Relaxed structures: I4/mcm Hf2Si(211) on Im-3m W(110)

1 cell of Hf2Si(211) on 6 of W(110), with [1-1-1] along [1-13]; the film is strained by −0.6% and −1.7% in the plane and +0.7% along its normal. The learned potential PET-MAD placed the film on the substrate, for up to three pairs of terminations. DFT then relaxed up to 6 Å on each side of the interface, with the rest of the substrate held and the rest of the film rigid, and the same atoms of each slab alone.

The strained slab of I4/mcm Hf2Si(211) alone (20 Hf and 10 Si atoms), relaxed in r2SCAN+rVV10:
30
Lattice="0.9119 5.1584 0 -8.2069 0 0 0 0 25.6" pbc="T T F"
Si -5.313 4.051 7.005
Hf -2.172 0.943 7.4
Hf 0.303 3.208 7.628
Hf -5.289 1.451 7.747
Hf -2.824 3.766 8.125
Si -7.783 0.519 8.249
Si -1.198 2.115 9.626
Hf -5.322 4.018 9.837
Hf -3.721 1.159 10.164
Hf -0.262 4.609 10.286
Hf -6.872 1.748 10.626
Si -2.782 3.658 10.893
Si -5.286 0.064 12.16
Hf -1.197 1.976 12.393
Hf -6.903 4.292 12.719
Hf -4.344 2.558 12.881
Hf -1.847 4.872 13.206
Si -6.872 1.627 13.439
Si -0.253 3.184 14.711
Hf -4.365 5.109 14.982
Hf -2.783 2.242 15.304
Hf -0.223 0.517 15.449
Hf -5.911 2.835 15.757
Si -1.831 4.732 15.979
Si -4.365 1.166 17.361
Hf -0.204 3.068 17.492
Hf -6.868 0.23 17.848
Hf -3.343 3.62 17.954
Hf -1.819 0.748 18.224
Si -5.896 2.763 18.582
